Relaxed structures from a DFT study of the aqueous cleavage of the Si-Sn bond of SiH2(OH)-SnH3 (a cluster model of SiGeSn) by F⁻; 3 further explicit waters

They can include metastable forms and fragments. Learned potentials proposed many of the starting structures.

The reactants' complex (1 F, 12 H, 4 O, 1 Si and 1 Sn atoms, charge -1, singlet), relaxed in B3LYP-D4 in a continuum of water:
19
pbc="F F F"
O -1.188 0.526 1.442
Si -1.39 -1.072 1.069
Sn -0.463 -1.67 -1.272
F 1.171 1.363 1.389
O -1.671 2.218 -0.826
O 1.121 1.956 -1.151
O 2.54 -0.871 1.322
H -0.231 0.88 1.458
H -0.742 -1.949 2.083
H -2.852 -1.332 1.099
H 1.178 -1.189 -1.476
H -0.514 -3.37 -1.548
H -1.355 -0.932 -2.543
H -0.719 2.183 -1.071
H -1.695 1.68 -0.009
H 1.277 1.112 -1.602
H 1.195 1.735 -0.182
H 2.034 -0.017 1.356
H 2.303 -1.251 0.462

The products' complex (1 F, 12 H, 4 O, 1 Si and 1 Sn atoms, charge -1, singlet), relaxed in B3LYP-D4 in a continuum of water:
19
pbc="F F F"
O -1.438 0.029 0.338
Si -1.695 -0.636 1.751
Sn 2.348 -0.602 0.621
F -3.259 -0.435 2.242
O -0.286 2.32 -0.194
O -0.14 1.399 -2.856
O -0.827 -1.182 -1.904
H -0.732 1.454 0.067
H -1.534 -2.115 1.769
H -0.922 -0.027 2.866
H 3.976 -1.055 0.91
H 2.108 0.997 1.185
H 1.311 -1.67 1.463
H 0.603 2.255 0.187
H -1.072 -0.767 -1.019
H -0.372 0.467 -2.647
H -0.143 1.826 -1.97
H 0.048 -1.572 -1.752
H 2.028 -0.685 -1.056

An intermediate (1 F, 12 H, 4 O, 1 Si and 1 Sn atoms, charge -1, singlet), relaxed in B3LYP-D4 in a continuum of water:
19
pbc="F F F"
O -0.585 -1.354 0.959
Si 0.858 -1.71 1.63
Sn 2.193 2.128 -0.185
F 0.636 -3.02 2.584
O -1.043 -1.61 -1.611
O -1.3 1.086 -1.875
O -1.565 1.291 0.91
H -0.39 1.453 -1.914
H 1.273 -0.65 2.561
H 1.866 -2.133 0.643
H 0.759 2.677 0.785
H 1.748 0.406 0.115
H 1.197 2.134 -1.705
H -0.266 -1.924 -2.099
H -0.735 1.814 0.939
H -1.537 1.21 -0.925
H -1.111 -0.64 -1.823
H -0.74 -1.525 -0.023
H -1.259 0.366 1.036

A reactant or product on its own (6 H, 1 O, 1 Si and 1 Sn atoms, singlet), relaxed in B3LYP-D4 in a continuum of water:
9
pbc="F F F"
O 0.509 0.593 -2.043
Si 0.985 0.416 -0.453
Sn -0.856 -0.653 1.013
H -0.307 1.084 -2.225
H 2.187 -0.449 -0.518
H 1.383 1.733 0.118
H -0.373 -0.714 2.661
H -2.317 0.249 0.933
H -1.211 -2.258 0.513
